Relaxed point defects in Th2YSCuO5 (P4/nmm)

Each is one defect in a periodic cell, named by the atoms that it adds and removes. Nearby atoms may have rearranged, and its site needn't be the most stable one. Unless it was free, the lattice is the bulk crystal's, which may come from another functional.

Y in place of one O atom (Cu10O49S10Th20Y11, charge +2, atomic moments summing to 0.8 μB), loosely relaxed in r2SCAN:
100
Lattice="-3.9208 -7.8416 0 -7.8416 3.9208 0 0 -3.9208 -19.4059" pbc="T T T"
O -8.795 -6.827 -19.381
Th -10.76 -6.824 -18.072
Th -6.829 -6.824 -18.078
Th -2.921 -6.817 -18.097
Th -6.836 -2.917 -18.103
Th -2.898 -2.921 -18.089
O -6.843 -4.85 -16.668
O -6.821 -8.807 -16.596
O -2.932 -8.765 -16.642
O -4.885 -6.812 -16.647
O -2.881 -4.864 -16.632
O -8.805 -2.899 -16.638
O -4.86 -2.944 -16.619
O -0.926 -2.908 -16.642
O -6.834 -0.983 -16.611
O -8.797 -6.834 -16.49
Th -8.803 -4.796 -15.356
Th -4.864 -8.77 -15.291
Th -4.867 -4.916 -15.281
Th -0.941 -4.826 -15.276
Th -4.88 -1.037 -15.334
O -4.741 -6.89 -13.889
O -6.896 -5.135 -13.924
O -10.672 -4.922 -13.854
O -2.894 -4.928 -13.911
O -8.692 -2.88 -13.872
O -1.117 -2.84 -13.91
O -4.995 -2.913 -13.703
O -6.501 -0.477 -13.683
O -7.149 -8.621 -13.587
Y -2.825 -6.828 -12.738
Y -2.908 -3.121 -12.67
Y -6.95 -3.316 -12.641
Y -6.44 -6.771 -12.503
Y -11.179 -6.587 -12.522
Y -5.006 -0.926 -11.97
S -8.686 -5.081 -11.359
S -4.706 -5.013 -11.28
S -8.885 -0.875 -11.258
S -5.005 -8.772 -11.229
Cu -7.195 -1.665 -10.052
Cu -5.261 -3.228 -10.007
Cu -9.425 -6.528 -9.837
Cu -9.018 -3.524 -9.714
Cu -3.485 -8.748 -9.587
Cu -4.911 -6.584 -9.626
Cu -7.141 -5.218 -9.57
Cu -2.983 -4.826 -9.645
Cu -2.649 -1.081 -9.594
Cu -0.886 -3.313 -9.52
S -4.954 -0.868 -9.511
S -2.884 -6.828 -8.39
S -7.045 -3.223 -8.342
S -6.597 -6.869 -8.17
S -2.821 -3.046 -8.239
S -7.036 1.261 -8.171
Y -8.817 -4.862 -6.706
Y -4.897 -4.893 -6.726
Y -8.835 -0.924 -6.722
Y -4.859 -0.948 -6.721
Y -0.957 -0.941 -6.691
O -4.893 -2.916 -5.651
O -6.844 -0.953 -5.673
O -4.861 -6.823 -5.574
O -10.761 -4.851 -5.577
O -6.85 -4.872 -5.599
O -2.931 -4.88 -5.612
O -8.81 -2.902 -5.618
O -0.962 -2.914 -5.577
O -2.921 -0.953 -5.607
O -4.88 1.01 -5.637
Th -6.843 -2.907 -4.26
Th -6.838 -6.824 -4.237
Th -10.758 -2.906 -4.228
Th -2.925 -2.912 -4.248
Th -6.842 1.01 -4.248
O -4.881 -6.827 -2.807
O -10.754 -4.873 -2.806
O -6.839 -4.866 -2.818
O -2.921 -4.863 -2.817
O -8.795 -2.904 -2.806
O -4.883 -2.907 -2.84
O -6.838 -0.945 -2.85
O -2.918 -0.949 -2.827
O -8.801 1.009 -2.817
O -4.876 1.014 -2.829
Th -8.789 -4.868 -1.457
Th -4.883 -4.862 -1.461
Th -0.954 -0.951 -1.47
Th -8.797 -0.946 -1.463
Th -4.878 -0.949 -1.476
O -4.865 -6.83 -0.018
O -6.832 -4.867 -0.006
O -2.916 -4.871 -0.023
O -4.883 -2.903 -0.028
O -6.836 -0.953 -0.043
O -2.915 -0.946 -0.032
O -8.796 1.013 -0.025
O -4.872 1.012 -0.024
O -6.832 2.98 -0.013

Y in place of one O atom (Cu10O49S10Th20Y11, charge +4, atomic moments summing to 0.7 μB), loosely relaxed in r2SCAN:
100
Lattice="-3.9208 -7.8416 0 -7.8416 3.9208 0 0 -3.9208 -19.4059" pbc="T T T"
Th -10.767 -6.807 -18.132
Th -6.833 -6.792 -18.127
Th -2.907 -6.783 -18.121
Th -6.848 -2.896 -18.124
Th -2.904 -2.909 -18.105
O -2.927 -8.737 -16.683
O -4.887 -6.752 -16.669
O -6.856 -4.819 -16.658
O -6.862 -0.959 -16.665
O -4.847 -10.719 -16.647
O -6.838 -8.76 -16.601
O -8.8 -6.789 -16.562
O -2.897 -4.827 -16.592
O -4.878 -2.912 -16.569
O -8.815 -2.849 -16.603
Th -4.929 -0.942 -15.454
Th -4.845 -8.712 -15.408
Th -8.815 -4.754 -15.367
Th -4.915 -4.884 -15.301
Th -0.962 -4.749 -15.264
O -6.584 -0.036 -14.022
O -4.802 -6.85 -13.917
O -6.922 -5.125 -13.89
O -10.719 -4.751 -13.912
O -1.323 -2.672 -13.895
O -2.962 -4.789 -13.835
O -8.704 -2.858 -13.815
O -7.419 -8.539 -13.44
O -5.256 -2.71 -13.425
Y -2.867 -6.717 -12.783
Y -11.349 -6.342 -12.625
Y -3.1 -2.934 -12.622
Y -6.442 -6.828 -12.515
Y -7.13 -3.501 -12.452
Y -5.44 -0.709 -12.246
S -8.803 -5.809 -11.458
S -8.148 -0.978 -11.375
S -4.637 -5.063 -11.242
S -5.028 -8.729 -11.139
S -4.591 -1.598 -10.031
Cu -8.933 -2.519 -9.863
Cu -7.585 -4.981 -9.715
Cu -5.408 -3.721 -9.677
Cu -0.963 -3.487 -9.696
Cu -3.515 -8.948 -9.496
Cu -8.837 -7.109 -9.5
Cu -3.104 -4.885 -9.495
Cu -4.945 -6.638 -9.434
Cu -6.819 -1.084 -9.363
Cu -2.456 -1.107 -9.297
S -2.835 -6.979 -8.502
S -7.144 -3.218 -8.391
S -6.844 -6.849 -8.268
S -6.859 0.987 -8.285
S -2.589 -3.154 -8.192
Y -8.793 -4.909 -6.685
Y -4.87 -4.925 -6.682
Y -8.781 -0.954 -6.674
Y -4.829 -0.955 -6.715
Y -0.933 -1.017 -6.652
O -4.863 -2.938 -5.695
O -6.797 -0.988 -5.663
O -4.855 -6.876 -5.635
O -10.738 -4.902 -5.621
O -6.82 -4.9 -5.609
O -2.914 -4.916 -5.615
O -0.924 -2.95 -5.552
O -8.787 -2.942 -5.628
O -2.9 -0.993 -5.623
O -4.852 0.971 -5.616
Th -6.823 -2.928 -4.256
Th -6.819 -6.852 -4.232
Th -10.737 -2.935 -4.235
Th -2.91 -2.94 -4.236
Th -6.812 0.982 -4.227
O -4.868 -2.918 -2.853
O -4.863 -6.841 -2.834
O -10.739 -4.89 -2.83
O -6.824 -4.882 -2.826
O -2.91 -4.884 -2.831
O -8.78 -2.919 -2.825
O -6.823 -0.963 -2.846
O -2.906 -0.967 -2.832
O -8.788 1.001 -2.811
O -4.854 1.002 -2.817
Th -8.783 -4.873 -1.467
Th -4.87 -4.871 -1.474
Th -8.795 -0.95 -1.482
Th -4.869 -0.949 -1.479
Th -0.939 -0.95 -1.482
O -4.875 -6.822 -0.029
O -6.829 -4.858 -0.009
O -2.912 -4.852 -0.04
O -8.792 -2.9 -0.009
O -4.875 -2.893 -0.043
O -6.836 -0.938 -0.049
O -2.907 -0.926 -0.03
O -8.793 1.021 -0.021
O -4.868 1.016 -0.003
O -6.827 2.987 -0.04

Y in place of one O atom (Cu10O49S10Th20Y11, charge -2, atomic moments summing to 0.8 μB), loosely relaxed in r2SCAN:
100
Lattice="-3.9208 -7.8416 0 -7.8416 3.9208 0 0 -3.9208 -19.4059" pbc="T T T"
O -6.846 -8.84 -19.397
O -8.81 -6.878 -19.387
O -6.842 -0.996 -19.398
Th -10.783 -6.872 -18.04
Th -6.861 -6.871 -18.037
Th -2.946 -6.874 -18.047
Th -6.869 -2.962 -18.046
Th -2.934 -2.968 -18.047
O -2.979 -8.832 -16.653
O -4.928 -6.854 -16.67
O -0.979 -2.957 -16.67
O -6.888 -8.842 -16.609
O -6.881 -4.909 -16.639
O -2.948 -4.909 -16.641
O -8.835 -2.968 -16.648
O -4.913 -2.954 -16.598
O -6.873 -1.009 -16.609
O -8.838 -6.884 -16.537
Th -4.954 -8.827 -15.276
Th -8.864 -4.9 -15.24
Th -4.931 -4.879 -15.225
Th -0.98 -4.918 -15.248
Th -4.936 -1.045 -15.23
O -4.872 -6.878 -13.993
O -1.139 -2.942 -13.975
O -6.931 -4.962 -13.861
O -10.826 -4.918 -13.94
O -2.948 -4.935 -13.927
O -8.876 -2.929 -13.931
O -7.048 -8.786 -13.695
O -4.96 -2.938 -13.678
O -6.803 -0.927 -13.698
Y -2.998 -6.865 -12.786
Y -11.119 -6.712 -12.662
Y -6.6 -6.807 -12.626
Y -7.165 -3.153 -12.571
Y -2.878 -3.182 -12.637
Y -4.963 -1.012 -11.962
S -5.115 -8.835 -11.199
S -4.624 -5.115 -11.246
S -8.761 -0.784 -11.115
Cu -8.823 -6.221 -11.02
S -9.315 -4.103 -11.018
Cu -5.223 -3.374 -10.036
Cu -6.718 0.115 -10.015
Cu -7.227 -7.634 -9.948
Cu -6.844 -5.284 -9.881
Cu -11.013 -5.222 -9.899
Cu -1.302 -2.814 -9.77
Cu -4.725 -6.941 -9.606
Cu -2.975 -4.802 -9.586
S -4.963 -1.272 -9.465
Cu -8.737 -2.488 -9.449
S -6.983 -3.506 -8.393
S -2.887 -6.716 -8.177
S -2.729 -3.085 -8.061
S -6.912 1.253 -8.061
S -6.497 -6.975 -7.958
Y -4.82 -4.961 -6.757
Y -8.753 -4.94 -6.777
Y -4.756 -0.996 -6.76
Y -0.908 -1.02 -6.729
Y -8.809 -0.94 -6.746
O -6.781 -1.006 -5.671
O -8.753 -2.957 -5.616
O -4.848 -2.963 -5.628
O -4.822 0.951 -5.587
O -4.808 -6.883 -5.507
O -10.701 -4.908 -5.539
O -6.798 -4.93 -5.546
O -2.876 -4.921 -5.513
O -2.869 -1.025 -5.522
O -8.758 0.951 -5.496
Th -6.809 -2.956 -4.293
Th -6.794 0.954 -4.26
Th -6.795 -6.878 -4.238
Th -10.714 -2.967 -4.235
Th -2.896 -2.967 -4.224
O -4.854 -6.884 -2.77
O -10.734 -4.932 -2.776
O -6.825 -4.919 -2.784
O -2.903 -4.921 -2.764
O -8.765 -2.959 -2.79
O -4.868 -2.959 -2.812
O -6.821 -0.997 -2.828
O -2.905 -1.001 -2.772
O -8.775 0.958 -2.77
O -4.852 0.961 -2.79
Th -8.789 -4.92 -1.435
Th -4.878 -4.92 -1.438
Th -8.792 -0.996 -1.44
Th -4.876 -1.003 -1.447
Th -0.948 -1.002 -1.437
O -4.889 -6.878 -0.005
O -2.923 -4.92 -0.006
O -4.899 -2.957 -0.022
O -6.845 -0.999 -0.016
O -2.927 -0.997 -0.009
O -8.808 0.962 -0.004
O -4.892 0.958 0.001

Y in place of one S atom (Cu10O50S9Th20Y11, charge +1), loosely relaxed in r2SCAN:
100
Lattice="-3.9208 -7.8416 0 -7.8416 3.9208 0 0 -3.9208 -19.4059" pbc="T T T"
Th -10.781 -6.863 -17.984
Th -6.855 -6.862 -17.987
Th -2.934 -6.865 -17.979
Th -6.86 -2.942 -17.992
Th -2.937 -2.94 -17.986
O -6.858 -8.823 -16.621
O -2.933 -8.825 -16.603
O -8.818 -6.858 -16.6
O -4.896 -6.865 -16.617
O -6.857 -4.901 -16.604
O -2.937 -4.902 -16.593
O -8.817 -2.942 -16.591
O -4.9 -2.94 -16.624
O -0.977 -2.947 -16.601
O -6.863 -0.981 -16.61
Th -4.892 -8.832 -15.18
Th -8.817 -4.9 -15.152
Th -4.898 -4.904 -15.176
Th -0.979 -4.903 -15.151
Th -4.903 -0.973 -15.183
O -6.859 -8.823 -13.835
O -8.826 -6.861 -13.777
O -4.899 -6.861 -13.822
O -10.777 -4.907 -13.777
O -6.865 -4.899 -13.768
O -2.932 -4.904 -13.765
O -4.897 -2.943 -13.825
O -0.971 -2.943 -13.774
O -6.86 -0.976 -13.781
O -8.819 -2.941 -13.736
Y -6.85 -6.893 -12.67
Y -2.969 -6.878 -12.66
Y -6.826 -2.925 -12.663
Y -2.948 -2.911 -12.67
Y -10.778 -6.863 -12.62
S -4.95 -8.741 -11.187
S -4.903 -4.902 -11.166
S -4.856 -1.059 -11.184
S -8.946 -5.022 -10.922
S -8.702 -0.861 -10.926
Cu -6.85 -4.915 -9.854
Cu -2.955 -4.891 -9.852
Cu -8.819 -2.941 -9.862
Cu -4.9 -6.859 -9.791
Cu -4.903 -2.947 -9.793
Cu -2.94 -0.983 -9.804
Cu -8.936 -7.035 -9.413
Cu -10.906 -5.03 -9.409
Cu -0.864 -2.769 -9.405
Cu -6.746 -0.848 -9.411
S -2.944 -6.73 -8.35
S -6.859 -3.073 -8.351
S -6.773 -6.85 -8.336
S -3.026 -2.952 -8.34
Y -6.863 0.984 -7.206
Y -5.057 -8.603 -6.888
Y -8.589 -4.739 -6.862
Y -9.044 -1.151 -6.865
Y -4.736 -1.203 -6.886
Y -4.896 -4.901 -6.81
O -10.776 -4.963 -5.875
O -0.905 -2.963 -5.886
O -6.86 -0.921 -5.876
O -4.971 0.996 -5.885
O -4.91 -6.818 -5.611
O -6.835 -4.888 -5.609
O -2.958 -4.918 -5.609
O -4.885 -2.987 -5.609
O -8.819 -2.943 -5.612
O -2.936 -0.982 -5.594
Th -6.867 -6.853 -4.246
Th -10.798 -2.96 -4.245
Th -2.924 -2.951 -4.249
Th -6.841 -2.929 -4.244
Th -6.859 0.979 -4.116
O -10.784 -4.912 -2.876
O -6.851 -0.973 -2.877
O -8.81 0.973 -2.879
O -4.906 0.984 -2.883
O -4.913 -6.87 -2.847
O -6.859 -4.887 -2.848
O -2.935 -4.918 -2.846
O -8.819 -2.941 -2.837
O -4.881 -2.937 -2.848
O -2.937 -0.982 -2.827
Th -8.799 -4.882 -1.393
Th -4.899 -4.905 -1.41
Th -8.834 -1.002 -1.393
Th -4.877 -0.997 -1.39
Th -0.996 -0.964 -1.391
O -4.899 -6.863 -0.022
O -6.858 -4.898 -0.028
O -2.936 -4.906 -0.023
O -8.819 -2.941 -0.018
O -4.891 -2.943 -0.027
O -6.858 -0.983 -0.037
O -2.936 -0.983 -0.013
O -8.821 0.978 -0.035
O -4.896 0.98 -0.043
O -6.858 2.941 -0.037

Y in place of one S atom (Cu10O50S9Th20Y11, charge +3), loosely relaxed in r2SCAN:
100
Lattice="-3.9208 -7.8416 0 -7.8416 3.9208 0 0 -3.9208 -19.4059" pbc="T T T"
Th -10.782 -6.866 -17.973
Th -6.855 -6.859 -17.973
Th -2.935 -6.867 -17.973
Th -6.857 -2.942 -17.991
Th -2.94 -2.94 -17.973
O -6.858 -8.822 -16.59
O -2.939 -8.825 -16.594
O -8.818 -6.862 -16.593
O -4.897 -6.863 -16.593
O -6.857 -4.899 -16.604
O -2.937 -4.904 -16.594
O -8.816 -2.944 -16.599
O -4.9 -2.942 -16.602
O -0.978 -2.945 -16.594
O -6.857 -0.986 -16.603
Th -4.899 -8.826 -15.172
Th -8.82 -4.901 -15.178
Th -4.898 -4.903 -15.179
Th -0.974 -4.906 -15.178
Th -4.896 -0.981 -15.177
O -6.859 -8.824 -13.753
O -8.82 -6.861 -13.773
O -4.904 -6.867 -13.771
O -10.781 -4.904 -13.77
O -6.864 -4.898 -13.776
O -2.932 -4.909 -13.774
O -8.818 -2.943 -13.757
O -4.892 -2.938 -13.775
O -0.976 -2.946 -13.772
O -6.855 -0.982 -13.773
Y -10.778 -6.864 -12.674
Y -6.867 -6.853 -12.684
Y -2.946 -6.87 -12.683
Y -2.929 -2.953 -12.684
Y -6.849 -2.936 -12.685
S -4.9 -4.901 -11.133
S -4.852 -8.857 -11.012
S -8.853 -4.949 -11.01
S -8.788 -0.929 -11.01
S -4.951 -0.943 -11.01
Cu -4.966 -6.831 -9.776
Cu -2.969 -4.956 -9.782
Cu -6.83 -4.844 -9.781
Cu -4.837 -2.975 -9.776
Cu -8.819 -2.939 -9.794
Cu -2.941 -0.983 -9.831
Cu -9.008 -6.867 -9.574
Cu -10.773 -5.098 -9.596
Cu -0.79 -2.93 -9.574
Cu -6.869 -0.782 -9.593
S -2.961 -6.86 -8.359
S -6.868 -6.844 -8.352
S -2.934 -2.956 -8.352
S -6.839 -2.939 -8.357
Y -6.86 0.981 -7.156
Y -5.088 -8.584 -6.862
Y -8.573 -4.718 -6.86
Y -9.065 -1.166 -6.861
Y -4.708 -1.221 -6.862
Y -4.898 -4.903 -6.781
O -10.783 -4.986 -5.958
O -6.854 -0.896 -5.957
O -0.898 -2.947 -5.948
O -4.979 0.984 -5.947
O -4.917 -6.831 -5.617
O -6.823 -4.883 -5.615
O -2.974 -4.922 -5.615
O -4.879 -2.974 -5.616
O -8.82 -2.942 -5.603
O -2.938 -0.982 -5.599
Th -6.859 -6.851 -4.203
Th -2.934 -2.954 -4.203
Th -10.793 -2.945 -4.204
Th -6.846 -2.941 -4.205
Th -6.859 0.98 -4.064
O -10.786 -4.91 -2.889
O -6.851 -0.973 -2.891
O -8.81 0.972 -2.886
O -4.906 0.985 -2.887
O -4.914 -6.865 -2.846
O -6.862 -4.886 -2.846
O -2.934 -4.919 -2.848
O -8.819 -2.941 -2.83
O -4.882 -2.939 -2.848
O -2.938 -0.982 -2.83
Th -8.803 -4.881 -1.367
Th -4.898 -4.902 -1.384
Th -8.836 -1.002 -1.367
Th -4.877 -0.999 -1.367
Th -0.998 -0.966 -1.367
O -4.904 -6.862 -0.017
O -6.858 -4.897 -0.017
O -2.938 -4.909 -0.018
O -8.818 -2.942 -0.01
O -4.892 -2.943 -0.017
O -6.857 -0.986 -0.04
O -2.937 -0.982 -0.01
O -8.823 0.977 -0.037
O -4.893 0.979 -0.038
O -6.86 2.943 -0.039

Y in place of one S atom (Cu10O50S9Th20Y11, charge +5), loosely relaxed in r2SCAN:
100
Lattice="-3.9208 -7.8416 0 -7.8416 3.9208 0 0 -3.9208 -19.4059" pbc="T T T"
O -4.904 -10.787 -19.382
O -6.868 -8.817 -19.381
O -2.933 -8.824 -19.383
O -8.823 -6.859 -19.385
O -4.898 -6.853 -19.384
O -2.942 -4.899 -19.385
Th -10.784 -6.861 -17.952
Th -6.861 -6.858 -17.952
Th -2.939 -6.862 -17.952
Th -6.862 -2.938 -17.973
Th -2.941 -2.938 -17.952
O -6.862 -8.819 -16.556
O -2.944 -8.822 -16.565
O -8.821 -6.856 -16.567
O -4.9 -6.86 -16.568
O -6.861 -4.894 -16.586
O -2.941 -4.9 -16.569
O -8.817 -2.939 -16.574
O -4.905 -2.94 -16.586
O -0.982 -2.943 -16.565
O -6.858 -0.983 -16.584
Th -4.902 -8.828 -15.173
Th -8.828 -4.898 -15.178
Th -4.903 -4.901 -15.192
Th -0.973 -4.9 -15.179
Th -4.9 -0.972 -15.18
O -8.824 -6.855 -13.751
O -4.912 -6.869 -13.761
O -6.871 -4.893 -13.764
O -2.932 -4.908 -13.762
O -4.891 -2.931 -13.769
O -6.854 -0.976 -13.755
O -6.863 -8.822 -13.713
O -10.786 -4.903 -13.747
O -8.821 -2.939 -13.721
O -0.979 -2.947 -13.747
Y -10.782 -6.861 -12.693
Y -2.96 -6.864 -12.733
Y -6.866 -6.843 -12.727
Y -2.939 -2.959 -12.727
Y -6.842 -2.936 -12.736
S -4.9 -4.907 -11.15
S -4.8 -8.93 -10.91
S -8.938 -5.016 -10.909
S -8.702 -0.88 -10.914
S -4.995 -0.886 -10.92
Cu -8.81 -2.947 -10.027
Cu -2.941 -0.999 -9.978
Cu -2.991 -5.198 -9.893
Cu -6.806 -4.628 -9.885
Cu -5.186 -6.793 -9.847
Cu -4.621 -3.034 -9.841
Cu -8.447 -6.839 -9.71
Cu -10.832 -4.492 -9.71
Cu -1.347 -2.988 -9.708
Cu -6.802 -1.382 -9.71
S -6.8 -6.835 -8.225
S -2.979 -6.771 -8.228
S -6.823 -3.032 -8.235
S -3 -2.96 -8.226
Y -6.861 0.984 -7.304
Y -5.101 -8.567 -6.766
Y -8.567 -4.702 -6.767
Y -9.077 -1.173 -6.766
Y -4.7 -1.23 -6.767
Y -4.902 -4.9 -6.678
O -10.768 -5.016 -6.107
O -0.86 -2.924 -6.089
O -6.875 -0.861 -6.117
O -5.02 0.969 -6.091
O -4.895 -6.835 -5.533
O -6.836 -4.906 -5.53
O -2.967 -4.891 -5.532
O -4.907 -2.963 -5.534
O -8.821 -2.938 -5.522
O -2.94 -0.979 -5.515
Th -6.833 -6.856 -4.111
Th -6.857 -2.967 -4.111
Th -10.788 -2.907 -4.111
Th -2.968 -2.944 -4.111
Th -6.862 0.982 -4.109
O -10.789 -4.919 -2.915
O -6.856 -0.957 -2.916
O -8.8 0.977 -2.91
O -4.923 0.989 -2.911
O -4.911 -6.859 -2.782
O -6.862 -4.889 -2.781
O -2.94 -4.908 -2.782
O -8.822 -2.94 -2.767
O -4.892 -2.939 -2.782
O -2.942 -0.978 -2.767
Th -8.814 -4.886 -1.326
Th -4.9 -4.9 -1.307
Th -8.83 -0.991 -1.328
Th -4.889 -0.987 -1.328
Th -0.995 -0.969 -1.327
O -6.862 -0.981 -0.022
O -8.824 0.983 -0.019
O -4.9 0.981 -0.022
O -6.863 2.944 -0.023

Y in place of one S atom (Cu10O50S9Th20Y11, charge -1, atomic moments summing to 1.6 μB), loosely relaxed in r2SCAN:
100
Lattice="-3.9208 -7.8416 0 -7.8416 3.9208 0 0 -3.9208 -19.4059" pbc="T T T"
Th -10.782 -6.865 -17.981
Th -6.856 -6.864 -17.985
Th -2.931 -6.865 -17.981
Th -6.862 -2.943 -17.998
Th -2.94 -2.934 -17.984
O -6.859 -8.821 -16.628
O -2.933 -8.825 -16.605
O -8.82 -6.865 -16.607
O -4.895 -6.865 -16.617
O -6.858 -4.903 -16.614
O -2.937 -4.899 -16.609
O -8.816 -2.944 -16.62
O -4.904 -2.94 -16.622
O -0.977 -2.939 -16.608
O -6.865 -0.984 -16.611
Th -4.888 -8.824 -15.164
Th -8.818 -4.911 -15.16
Th -4.897 -4.903 -15.16
Th -0.98 -4.896 -15.16
Th -4.91 -0.98 -15.168
O -6.86 -8.823 -13.874
O -8.833 -6.868 -13.792
O -4.89 -6.859 -13.823
O -10.77 -4.91 -13.783
O -6.86 -4.909 -13.804
O -2.937 -4.897 -13.802
O -8.819 -2.943 -13.834
O -4.909 -2.946 -13.825
O -0.965 -2.938 -13.792
O -6.868 -0.976 -13.786
Y -6.852 -6.896 -12.655
Y -2.947 -2.909 -12.656
Y -10.78 -6.864 -12.612
Y -2.923 -6.858 -12.645
Y -6.874 -2.948 -12.646
S -5.013 -8.749 -11.277
S -4.788 -1.061 -11.273
S -4.9 -4.905 -11.166
S -8.757 -4.841 -11.174
S -8.885 -1.046 -11.176
Cu -4.849 -6.957 -9.765
Cu -6.82 -4.936 -9.794
Cu -2.983 -4.868 -9.793
Cu -4.942 -2.864 -9.769
Cu -2.941 -0.979 -9.713
Cu -8.814 -2.94 -9.647
Cu -10.226 -5.268 -9.508
Cu -7.425 -0.608 -9.508
Cu -0.712 -2.205 -9.367
Cu -5.176 0.239 -9.37
S -6.771 -6.858 -8.345
S -2.956 -6.702 -8.317
S -6.837 -3.104 -8.315
S -3.022 -2.945 -8.345
Y -6.86 0.979 -7.254
Y -5.04 -8.613 -6.853
Y -8.624 -4.767 -6.864
Y -4.754 -1.19 -6.854
Y -9.013 -1.115 -6.863
Y -4.897 -4.902 -6.819
O -10.807 -4.944 -5.79
O -0.924 -2.95 -5.79
O -6.83 -0.938 -5.792
O -4.952 0.988 -5.791
O -4.911 -6.81 -5.6
O -6.82 -4.898 -5.589
O -2.975 -4.905 -5.587
O -4.884 -2.993 -5.6
O -8.819 -2.941 -5.592
O -2.937 -0.981 -5.587
Th -6.882 -6.842 -4.26
Th -10.794 -2.961 -4.267
Th -2.912 -2.959 -4.26
Th -6.844 -2.923 -4.267
Th -6.858 0.979 -4.15
O -10.78 -4.91 -2.857
O -6.856 -0.973 -2.858
O -8.809 0.974 -2.857
O -4.907 0.985 -2.857
O -4.909 -6.868 -2.835
O -6.865 -4.889 -2.832
O -2.93 -4.914 -2.828
O -8.819 -2.941 -2.821
O -4.884 -2.935 -2.837
O -2.937 -0.98 -2.817
Th -8.803 -4.888 -1.403
Th -4.901 -4.901 -1.427
Th -8.83 -0.996 -1.402
Th -4.886 -0.995 -1.404
Th -0.989 -0.967 -1.404
O -4.901 -6.861 -0.02
O -6.857 -4.897 -0.025
O -2.939 -4.908 -0.017
O -8.821 -2.941 -0.013
O -4.891 -2.942 -0.022
O -6.858 -0.985 -0.03
O -2.937 -0.982 -0.014
O -8.824 0.98 -0.034
O -4.894 0.978 -0.033
O -6.859 2.945 -0.029

Y in place of one S atom (Cu10O50S9Th20Y11, charge -3, atomic moments summing to 1.5 μB), loosely relaxed in r2SCAN:
100
Lattice="-3.9208 -7.8416 0 -7.8416 3.9208 0 0 -3.9208 -19.4059" pbc="T T T"
O -4.883 -10.788 -19.403
Th -10.768 -6.857 -17.991
Th -6.837 -6.857 -18
Th -2.92 -6.855 -18.001
Th -6.847 -2.93 -18.003
Th -2.923 -2.928 -17.989
O -4.881 -6.845 -16.65
O -6.848 -4.889 -16.666
O -6.846 -8.806 -16.625
O -2.931 -8.813 -16.64
O -8.808 -6.857 -16.617
O -2.917 -4.884 -16.641
O -8.806 -2.923 -16.65
O -4.89 -2.912 -16.626
O -0.965 -2.924 -16.606
O -6.853 -0.966 -16.605
Th -4.895 -8.794 -15.157
Th -8.814 -4.898 -15.19
Th -4.887 -4.869 -15.189
Th -0.966 -4.869 -15.15
Th -4.892 -0.953 -15.134
O -4.889 -6.802 -13.905
O -10.756 -4.88 -13.861
O -6.859 -4.875 -13.906
O -2.948 -4.847 -13.869
O -8.818 -2.94 -13.903
O -6.848 -8.799 -13.841
O -8.814 -6.845 -13.801
O -4.897 -2.9 -13.808
O -0.982 -2.901 -13.798
O -6.845 -0.952 -13.772
Y -2.928 -6.818 -12.675
Y -6.903 -2.984 -12.673
Y -10.787 -6.796 -12.62
Y -6.83 -6.811 -12.611
Y -2.959 -2.895 -12.62
S -4.749 -8.465 -11.386
S -8.969 -1.126 -11.402
S -5.008 -4.813 -11.281
S -8.664 -4.919 -11.202
S -4.416 -0.937 -10.979
Cu -9.51 -7.026 -9.972
Cu -5.313 -2.806 -10.007
Cu -8.584 -3.006 -9.911
Cu -4.602 -6.596 -9.806
Cu -11.573 -5.734 -9.763
Cu -6.819 -4.912 -9.711
Cu -6.248 -8.571 -9.57
Cu -7.747 -0.424 -9.568
Cu -2.378 -5.086 -9.448
Cu -1.578 -2.851 -8.669
S -3.675 -3.353 -8.451
S -6.624 -6.698 -8.259
S -6.96 -2.914 -8.271
S -2.857 -6.957 -8.218
Y -6.836 0.95 -7.391
Y -8.576 -4.778 -6.874
Y -4.692 -1.263 -6.935
Y -4.952 -8.617 -6.782
Y -4.888 -4.988 -6.753
Y -8.923 -1.189 -6.751
O -6.803 -0.962 -5.768
O -10.746 -4.984 -5.743
O -8.749 0.943 -5.715
O -4.907 0.964 -5.746
O -2.906 -1.012 -5.612
O -4.877 -6.85 -5.468
O -2.936 -4.953 -5.537
O -6.797 -4.911 -5.541
O -8.78 -3.019 -5.492
O -4.86 -2.996 -5.545
Th -6.895 -6.874 -4.262
Th -2.879 -2.975 -4.262
Th -10.751 -2.994 -4.215
Th -6.801 -2.936 -4.244
Th -6.822 0.956 -4.228
O -4.887 -6.883 -2.773
O -10.754 -4.931 -2.832
O -6.839 -4.908 -2.806
O -2.906 -4.93 -2.803
O -8.787 -2.952 -2.769
O -4.852 -2.956 -2.803
O -6.825 -0.988 -2.846
O -2.919 -0.996 -2.825
O -8.785 0.964 -2.837
O -4.884 0.971 -2.83
Th -8.786 -4.9 -1.407
Th -4.873 -4.914 -1.421
Th -8.801 -0.994 -1.413
Th -4.869 -0.998 -1.417
Th -0.968 -0.981 -1.418
O -6.838 -4.901 -0.017
O -2.915 -4.906 -0.019
O -8.8 -2.944 -0.001
O -4.878 -2.942 -0.025
O -6.837 -0.979 -0.041
O -2.92 -0.977 -0.028
O -8.802 0.98 -0.033
O -4.877 0.978 -0.023
O -6.841 2.945 -0.022
